Relaxed structures from a DFT study of these cases, among others:
- the reaction Ga(CH3)* + F* + CH4(g) → Ga(CH3)2* + HF(g) at a top Ga atom (originally bonded to 5 F) on amorphous GaF3
- the reaction Ga(CH3)2* + F* → Ga vacancy + GaF(CH3)2(g) at a top Ga atom (originally bonded to 5 F) on amorphous GaF3
- the reaction Ga* + 3 F* → Ga vacancy + GaF3(g) at a top Ga atom (originally bonded to 5 F) on amorphous GaF3
- the reaction Ga* + 3 F* + 2 CH4(g) → Ga vacancy + GaF(CH3)2(g) + 2 HF(g) at a top Ga atom (originally bonded to 5 F) on amorphous GaF3
- the vacancy left by removing a top Ga atom (originally bonded to 5 F) and 3 F on amorphous GaF3
- gaseous GaF(CH3)2
- the reaction Ga(CH3)* + F* + Al(CH3)3(g) → Ga(CH3)2* + AlF(CH3)2(g) at a top Ga atom (originally bonded to 5 F) on amorphous GaF3
- the reaction Ga* + 3 F* + 2 Al(CH3)3(g) → Ga vacancy + GaF(CH3)2(g) + 2 AlF(CH3)2(g) at a top Ga atom (originally bonded to 5 F) on amorphous GaF3

They can include metastable forms and reference structures, such as a clean host or a free molecule. Learned potentials proposed many of the starting structures, and made any amorphous part.

A slab (C2F70Ga24H6), relaxed in r2SCAN+rVV10 with the first 37 atoms held:
102
Lattice="11.8 0 0 0 11.8 0 0 0 30" pbc="T T F"
F 5.499 10.3 6
F 2.721 4.565 6.251
F 8.123 4.655 6.911
F 0.906 1.278 6.956
F 5.497 5.391 7.026
F 10.036 0.454 7.3
F 3.39 7.111 7.346
F 7.75 7.463 7.412
Ga 3.699 5.171 7.524
F 10.577 3.028 7.555
Ga 5.578 10.918 7.602
F 7.37 11.511 7.599
F 5.22 0.968 7.843
Ga 7.06 5.948 7.872
F 0.721 6.88 7.936
F 3.733 10.646 8.024
Ga 11.488 1.407 8.189
F 8.195 2.291 8.338
F 4.308 3.477 8.263
Ga 9.163 3.945 8.331
F 10.085 5.64 8.307
F 1.759 9.291 8.547
Ga 8.721 0.465 8.625
Ga 2.305 7.481 8.839
F 2.752 1.047 8.898
F 10.232 8.165 8.928
F 5.935 9.578 8.884
F 2.911 5.622 9.138
F 5.808 6.727 9.138
F 9.158 10.447 9.086
Ga 2.246 11.035 9.052
F 0.512 11.544 9.05
Ga 4.396 1.905 9.258
F 7.716 4.903 9.253
Ga 11.276 6.661 9.362
F 0.51 2.511 9.515
F 10.194 1.097 9.606
F 3.777 8.158 9.842
F 0.285 5.07 9.891
F 9.895 3.669 10.017
F 6.004 2.411 10.108
F 4.819 0.247 10.23
F 1.048 7.475 10.229
Ga 5.662 8.214 10.247
F 7.695 0.457 10.251
F 7.629 8.216 10.323
Ga 9.292 9.074 10.282
F 3.534 2.758 10.662
F 2.806 10.698 10.793
Ga 11.565 3.562 10.895
F 10.149 6.682 10.883
F 10.914 9.207 11.176
F 5.315 9.655 11.397
Ga 6.869 1.549 11.509
F 6.009 4.618 11.548
F 8.194 2.824 11.615
F 1.577 1.105 11.705
F 1.447 3.783 11.73
F 3.093 5.899 11.742
F 8.753 10.11 11.741
F 5.48 7.12 11.768
Ga 4.384 11.212 11.878
F 11.085 2.127 11.976
F 6.182 0.041 12.331
F 10.805 4.549 12.283
Ga 2.706 2.545 12.357
F 8.415 5.598 12.409
F 11.166 11.401 12.361
F 3.917 1.085 12.619
Ga 4.786 5.522 12.644
F 0.3 6.759 12.607
Ga 10.232 6.247 12.839
Ga 7.422 4.123 12.887
F 6.294 2.511 13.001
F 3.871 3.826 13.049
F 9.611 8.028 13.005
F 2.342 8.261 12.977
Ga 10.28 9.812 12.963
Ga 0.278 1.02 13.15
Ga 2.037 6.431 13.212
F 3.619 10.398 13.33
F 0.147 9.27 13.74
F 1.59 2.271 13.833
F 6.174 5.124 13.894
F 3.875 6.443 13.959
F 1.397 11.52 14.028
Ga 1.925 9.751 14.058
F 8.56 3.53 14.171
F 1.556 5.211 14.343
F 9.529 10.494 14.377
F 10.9 1.343 14.491
F 10.2 5.939 14.553
H 7.92 0.628 14.757
Ga 9.515 2.378 15.591
F 2.353 9.239 15.644
C 8.113 1.07 15.734
H 11.416 4.006 15.683
H 7.202 1.543 16.103
H 8.399 0.26 16.404
C 10.72 3.614 16.424
H 10.175 4.454 16.852
H 11.276 3.101 17.21

A slab (C2F70Ga24H6), relaxed in r2SCAN+rVV10 with the first 37 atoms held:
102
Lattice="11.8 0 0 0 11.8 0 0 0 30" pbc="T T F"
F 5.499 10.3 6
F 2.721 4.565 6.251
F 8.123 4.655 6.911
F 0.906 1.278 6.956
F 5.497 5.391 7.026
F 10.036 0.454 7.3
F 3.39 7.111 7.346
F 7.75 7.463 7.412
Ga 3.699 5.171 7.524
F 10.577 3.028 7.555
Ga 5.578 10.918 7.602
F 7.37 11.511 7.599
F 5.22 0.968 7.843
Ga 7.06 5.948 7.872
F 0.721 6.88 7.936
F 3.733 10.646 8.024
Ga 11.488 1.407 8.189
F 8.195 2.291 8.338
F 4.308 3.477 8.263
Ga 9.163 3.945 8.331
F 10.085 5.64 8.307
F 1.759 9.291 8.547
Ga 8.721 0.465 8.625
Ga 2.305 7.481 8.839
F 2.752 1.047 8.898
F 10.232 8.165 8.928
F 5.935 9.578 8.884
F 2.911 5.622 9.138
F 5.808 6.727 9.138
F 9.158 10.447 9.086
Ga 2.246 11.035 9.052
F 0.512 11.544 9.05
Ga 4.396 1.905 9.258
F 7.716 4.903 9.253
Ga 11.276 6.661 9.362
F 0.51 2.511 9.515
F 10.194 1.097 9.606
F 3.786 8.163 9.828
F 0.263 5.043 9.907
F 9.89 3.628 10.035
F 5.984 2.47 10.112
F 4.867 0.286 10.238
F 1.02 7.469 10.214
Ga 5.668 8.236 10.222
F 7.634 8.161 10.229
F 7.676 0.483 10.26
Ga 9.248 9.07 10.278
F 3.491 2.811 10.647
F 2.892 10.706 10.73
Ga 11.564 3.527 10.917
F 10.187 6.636 10.887
F 10.755 9.387 11.254
F 5.314 9.689 11.401
Ga 6.83 1.572 11.508
F 5.874 4.72 11.595
F 8.155 2.822 11.693
F 1.469 3.79 11.742
F 8.486 10.045 11.723
F 5.582 7.219 11.764
F 11.445 1.904 11.884
F 3.063 6.082 11.879
Ga 4.368 11.211 11.884
F 10.817 4.449 12.33
F 8.412 5.523 12.335
F 2.086 8.608 12.299
F 1.061 11.349 12.268
F 6.108 0.102 12.391
F 3.741 1.123 12.433
Ga 2.829 2.78 12.411
Ga 4.724 5.774 12.707
F 0.245 6.846 12.73
Ga 10.239 6.21 12.826
F 6.151 2.576 12.943
Ga 7.282 4.194 12.881
F 9.41 7.916 12.87
F 10.362 11.595 12.944
Ga 9.835 9.756 13.091
F 3.89 3.987 13.211
F 3.451 10.545 13.339
Ga 0.089 0.799 13.379
Ga 2.053 7.004 13.392
Ga 1.558 9.957 13.532
F 1.663 1.949 13.562
F 11.572 9.363 13.68
F 6.111 5.284 13.913
F 3.991 6.992 13.894
F 8.333 3.611 14.249
F 1.835 5.548 14.342
H 8.081 0.61 14.466
F 10.113 5.882 14.532
F 10.966 1.796 14.586
F 8.916 9.993 14.551
F 1.005 11.408 14.636
F 1.942 8.517 14.669
C 8.107 0.981 15.491
Ga 9.314 2.473 15.626
H 7.105 1.309 15.772
H 8.401 0.143 16.12
H 10.98 4.255 16.167
C 10.201 3.756 16.738
H 9.491 4.509 17.079
H 10.637 3.255 17.603

A slab (C2F70Ga24H6), relaxed in r2SCAN+rVV10 with the first 37 atoms held:
102
Lattice="11.8 0 0 0 11.8 0 0 0 30" pbc="T T F"
F 5.499 10.3 6
F 2.721 4.565 6.251
F 8.123 4.655 6.911
F 0.906 1.278 6.956
F 5.497 5.391 7.026
F 10.036 0.454 7.3
F 3.39 7.111 7.346
F 7.75 7.463 7.412
Ga 3.699 5.171 7.524
F 10.577 3.028 7.555
Ga 5.578 10.918 7.602
F 7.37 11.511 7.599
F 5.22 0.968 7.843
Ga 7.06 5.948 7.872
F 0.721 6.88 7.936
F 3.733 10.646 8.024
Ga 11.488 1.407 8.189
F 8.195 2.291 8.338
F 4.308 3.477 8.263
Ga 9.163 3.945 8.331
F 10.085 5.64 8.307
F 1.759 9.291 8.547
Ga 8.721 0.465 8.625
Ga 2.305 7.481 8.839
F 2.752 1.047 8.898
F 10.232 8.165 8.928
F 5.935 9.578 8.884
F 2.911 5.622 9.138
F 5.808 6.727 9.138
F 9.158 10.447 9.086
Ga 2.246 11.035 9.052
F 0.512 11.544 9.05
Ga 4.396 1.905 9.258
F 7.716 4.903 9.253
Ga 11.276 6.661 9.362
F 0.51 2.511 9.515
F 10.194 1.097 9.606
F 3.758 8.162 9.835
F 0.282 5.086 9.907
F 9.931 3.673 9.99
F 4.696 0.136 10.149
F 7.617 0.391 10.144
F 1.026 7.484 10.231
Ga 5.639 8.239 10.224
F 5.914 2.229 10.322
F 7.61 8.194 10.325
Ga 9.263 9.061 10.252
F 3.434 2.785 10.609
F 2.712 10.672 10.82
Ga 11.556 3.559 10.894
F 10.09 6.721 10.879
F 5.588 4.717 11.224
F 10.895 9.196 11.168
F 8.026 3.116 11.274
F 5.293 9.65 11.385
F 1.495 1.129 11.659
Ga 7.189 1.397 11.683
F 2.854 5.989 11.726
F 1.397 3.813 11.756
F 5.369 7.16 11.755
F 8.727 10.056 11.75
Ga 4.351 11.233 11.838
F 11.041 2.178 12.039
F 10.75 4.598 12.237
Ga 2.663 2.546 12.307
Ga 7.059 4.276 12.304
F 8.276 5.616 12.285
F 6.045 0.054 12.362
F 11.129 11.403 12.358
Ga 4.532 5.617 12.545
F 3.82 1.097 12.603
F 8.562 0.912 12.667
F 0.136 6.857 12.673
Ga 10.113 6.249 12.818
F 2.207 8.314 12.898
Ga 10.264 9.82 12.9
F 6.422 2.666 12.984
F 3.773 3.89 13.007
Ga 0.251 1.039 13.127
F 9.574 8.058 13.083
Ga 1.865 6.506 13.252
F 3.619 10.379 13.308
F 6.058 5.219 13.588
F 1.55 2.287 13.803
F 0.073 9.36 13.807
F 3.713 6.508 13.939
Ga 1.919 9.79 14.005
F 1.43 11.549 13.964
F 1.396 5.301 14.396
F 9.485 10.502 14.392
F 9.874 5.806 14.485
F 10.984 1.137 14.6
H 7.618 0.927 14.946
F 2.279 9.211 15.591
Ga 9.803 0.078 15.815
C 8.176 1.104 15.863
H 8.42 2.165 15.93
H 0.171 10.678 16.386
H 7.565 0.832 16.724
C 11.07 10.949 16.935
H 10.62 10.033 17.32
H 11.361 11.572 17.781

A slab (C2F70Ga24H6), relaxed in r2SCAN+rVV10 with the first 37 atoms held:
102
Lattice="11.8 0 0 0 11.8 0 0 0 30" pbc="T T F"
F 5.499 10.3 6
F 2.721 4.565 6.251
F 8.123 4.655 6.911
F 0.906 1.278 6.956
F 5.497 5.391 7.026
F 10.036 0.454 7.3
F 3.39 7.111 7.346
F 7.75 7.463 7.412
Ga 3.699 5.171 7.524
F 10.577 3.028 7.555
Ga 5.578 10.918 7.602
F 7.37 11.511 7.599
F 5.22 0.968 7.843
Ga 7.06 5.948 7.872
F 0.721 6.88 7.936
F 3.733 10.646 8.024
Ga 11.488 1.407 8.189
F 8.195 2.291 8.338
F 4.308 3.477 8.263
Ga 9.163 3.945 8.331
F 10.085 5.64 8.307
F 1.759 9.291 8.547
Ga 8.721 0.465 8.625
Ga 2.305 7.481 8.839
F 2.752 1.047 8.898
F 10.232 8.165 8.928
F 5.935 9.578 8.884
F 2.911 5.622 9.138
F 5.808 6.727 9.138
F 9.158 10.447 9.086
Ga 2.246 11.035 9.052
F 0.512 11.544 9.05
Ga 4.396 1.905 9.258
F 7.716 4.903 9.253
Ga 11.276 6.661 9.362
F 0.51 2.511 9.515
F 10.194 1.097 9.606
F 3.765 8.157 9.835
F 0.286 5.081 9.91
F 9.911 3.671 10
F 4.725 0.171 10.167
F 7.709 0.434 10.238
F 5.963 2.282 10.217
F 1.036 7.481 10.229
Ga 5.648 8.227 10.233
F 7.621 8.216 10.329
Ga 9.282 9.069 10.27
F 3.479 2.781 10.634
F 2.729 10.682 10.813
Ga 11.56 3.561 10.885
F 10.123 6.697 10.89
F 10.906 9.192 11.184
F 8.042 3.09 11.432
F 5.267 9.645 11.387
F 5.845 4.697 11.455
Ga 7.039 1.488 11.623
F 1.552 1.113 11.749
F 2.982 5.955 11.738
F 1.408 3.791 11.768
F 5.427 7.164 11.773
F 8.754 10.081 11.758
Ga 4.342 11.225 11.842
F 11.077 2.106 11.929
F 6.08 0.022 12.316
Ga 2.71 2.563 12.34
F 10.745 4.534 12.272
F 8.341 5.677 12.414
F 11.217 11.389 12.382
F 3.88 1.102 12.611
Ga 4.673 5.593 12.607
F 0.224 6.781 12.622
Ga 7.265 4.217 12.727
Ga 10.178 6.238 12.843
F 8.38 1.011 12.893
F 2.259 8.304 12.938
Ga 10.288 9.814 12.943
F 6.228 2.575 12.955
F 3.816 3.89 13.045
F 9.623 8.044 13.096
Ga 0.293 1.059 13.204
Ga 1.958 6.48 13.233
F 3.586 10.419 13.322
F 6.092 5.201 13.819
F 0.112 9.304 13.815
F 1.646 2.301 13.863
H 10.541 2.456 14.031
F 3.795 6.511 13.95
F 8.343 3.497 14.108
Ga 1.918 9.775 14.057
F 1.389 11.541 14.117
F 9.549 10.615 14.347
H 10.302 0.533 14.367
F 1.488 5.285 14.393
F 10.12 5.826 14.538
C 10.655 1.547 14.627
Ga 8.575 1.677 14.665
H 6.277 1.302 15.523
H 11.079 1.67 15.615
F 2.35 9.212 15.629
C 7.264 1.099 15.937
H 7.386 0.029 16.101
H 7.381 1.634 16.877

A slab (C2F70Ga24H6), relaxed in r2SCAN+rVV10 with the first 37 atoms held:
102
Lattice="11.8 0 0 0 11.8 0 0 0 30" pbc="T T F"
F 5.499 10.3 6
F 2.721 4.565 6.251
F 8.123 4.655 6.911
F 0.906 1.278 6.956
F 5.497 5.391 7.026
F 10.036 0.454 7.3
F 3.39 7.111 7.346
F 7.75 7.463 7.412
Ga 3.699 5.171 7.524
F 10.577 3.028 7.555
Ga 5.578 10.918 7.602
F 7.37 11.511 7.599
F 5.22 0.968 7.843
Ga 7.06 5.948 7.872
F 0.721 6.88 7.936
F 3.733 10.646 8.024
Ga 11.488 1.407 8.189
F 8.195 2.291 8.338
F 4.308 3.477 8.263
Ga 9.163 3.945 8.331
F 10.085 5.64 8.307
F 1.759 9.291 8.547
Ga 8.721 0.465 8.625
Ga 2.305 7.481 8.839
F 2.752 1.047 8.898
F 10.232 8.165 8.928
F 5.935 9.578 8.884
F 2.911 5.622 9.138
F 5.808 6.727 9.138
F 9.158 10.447 9.086
Ga 2.246 11.035 9.052
F 0.512 11.544 9.05
Ga 4.396 1.905 9.258
F 7.716 4.903 9.253
Ga 11.276 6.661 9.362
F 0.51 2.511 9.515
F 10.194 1.097 9.606
F 3.774 8.17 9.827
F 0.266 5.06 9.878
F 6.019 2.438 10.048
F 9.889 3.652 10.017
F 1.044 7.461 10.24
Ga 5.657 8.222 10.235
F 4.842 0.288 10.267
F 7.7 0.464 10.254
F 7.635 8.191 10.304
Ga 9.28 9.064 10.266
F 3.551 2.823 10.634
F 2.847 10.735 10.782
Ga 11.554 3.554 10.899
F 10.218 6.714 10.943
F 10.928 9.199 11.147
F 5.368 9.679 11.361
F 1.518 1.228 11.494
Ga 6.835 1.581 11.485
F 5.967 4.665 11.485
F 8.152 2.848 11.63
F 1.414 3.828 11.748
F 3.047 6.078 11.684
F 5.427 7.159 11.775
F 8.744 10.015 11.783
Ga 4.4 11.197 11.925
F 11.055 2.153 12.046
Ga 2.677 2.541 12.276
F 10.746 4.546 12.26
F 10.96 11.441 12.278
F 6.193 0.073 12.351
F 8.362 5.67 12.408
F 2.269 8.727 12.426
F 3.849 1.076 12.585
Ga 4.707 5.522 12.552
F 0.455 6.531 12.8
F 6.143 2.57 12.9
Ga 7.344 4.162 12.909
Ga 10.159 6.184 12.887
Ga 10.332 9.781 12.913
Ga 0.31 0.941 13.008
F 3.756 3.891 12.998
Ga 2.155 7.004 13.075
F 9.699 8.013 13.086
F 1.566 11.381 13.307
F 3.874 10.334 13.441
F 1.587 2.185 13.757
F 6.04 5.215 13.832
F 0.105 9.393 13.824
F 3.733 6.397 13.916
Ga 2.008 9.757 14.105
F 8.352 3.64 14.227
F 9.49 10.454 14.376
F 11.169 0.913 14.575
H 7.995 1.224 14.626
F 10.287 5.917 14.595
F 1.974 7.92 14.689
C 8.195 0.981 15.668
F 2.253 10.364 15.712
Ga 9.849 0.019 15.82
H 7.389 0.351 16.049
H 8.214 1.917 16.222
H 0.116 10.561 16.556
C 11.028 10.943 17.056
H 10.506 10.117 17.541
H 11.349 11.647 17.825

A slab (C2F70Ga24H6), relaxed in r2SCAN+rVV10 with the first 37 atoms held:
102
Lattice="11.8 0 0 0 11.8 0 0 0 30" pbc="T T F"
F 5.499 10.3 6
F 2.721 4.565 6.251
F 8.123 4.655 6.911
F 0.906 1.278 6.956
F 5.497 5.391 7.026
F 10.036 0.454 7.3
F 3.39 7.111 7.346
F 7.75 7.463 7.412
Ga 3.699 5.171 7.524
F 10.577 3.028 7.555
Ga 5.578 10.918 7.602
F 7.37 11.511 7.599
F 5.22 0.968 7.843
Ga 7.06 5.948 7.872
F 0.721 6.88 7.936
F 3.733 10.646 8.024
Ga 11.488 1.407 8.189
F 8.195 2.291 8.338
F 4.308 3.477 8.263
Ga 9.163 3.945 8.331
F 10.085 5.64 8.307
F 1.759 9.291 8.547
Ga 8.721 0.465 8.625
Ga 2.305 7.481 8.839
F 2.752 1.047 8.898
F 10.232 8.165 8.928
F 5.935 9.578 8.884
F 2.911 5.622 9.138
F 5.808 6.727 9.138
F 9.158 10.447 9.086
Ga 2.246 11.035 9.052
F 0.512 11.544 9.05
Ga 4.396 1.905 9.258
F 7.716 4.903 9.253
Ga 11.276 6.661 9.362
F 0.51 2.511 9.515
F 10.194 1.097 9.606
F 3.771 8.178 9.808
F 0.289 5.068 9.931
F 9.908 3.655 10.009
F 4.791 0.166 10.124
F 7.637 0.476 10.158
Ga 5.66 8.218 10.232
F 5.918 2.311 10.268
F 1.036 7.47 10.257
Ga 9.295 9.138 10.349
F 7.621 8.251 10.364
F 3.426 2.798 10.607
F 2.831 10.687 10.792
Ga 11.546 3.546 10.889
F 10.079 6.447 10.869
F 10.704 8.818 11.335
F 7.963 3.213 11.362
F 5.517 4.623 11.378
F 5.371 9.643 11.388
F 1.557 1.033 11.457
Ga 7.112 1.544 11.612
F 2.823 6.066 11.634
F 8.551 10.245 11.729
F 1.345 3.742 11.835
F 7.839 5.897 11.836
F 5.249 7.136 11.755
Ga 4.455 11.23 11.795
F 10.928 11.363 11.874
F 11.102 2.094 11.973
F 6.143 0.104 12.31
Ga 2.624 2.462 12.27
F 10.648 4.414 12.337
F 3.857 1.089 12.537
Ga 4.393 5.573 12.533
F 2.545 8.703 12.463
F 8.622 0.986 12.56
Ga 7.024 4.332 12.57
Ga 9.57 5.843 12.598
Ga 0.271 0.718 12.812
F 0.315 6.322 12.789
F 6.35 2.624 13.021
Ga 1.863 7.066 12.965
F 3.598 3.865 13.061
H 7.241 8.377 13.064
Ga 9.474 11.18 13.13
F 3.968 10.5 13.415
F 1.241 10.982 13.453
F 1.5 1.896 13.711
F 8.501 4.532 13.68
F 5.824 5.263 13.715
F 10.159 9.603 13.835
F 3.398 6.472 13.909
F 9.705 7.014 13.875
F 10.767 0.502 14.116
C 7.1 8.365 14.145
Ga 2.383 9.733 14.133
H 6.268 9.027 14.39
H 6.857 7.35 14.458
F 1.403 8.159 14.472
F 8.279 11.001 14.513
Ga 8.692 9.004 15.033
F 2.826 10.062 15.767
H 10.427 8.259 16.673
C 9.62 8.992 16.72
H 10.054 9.975 16.9
H 8.962 8.736 17.549
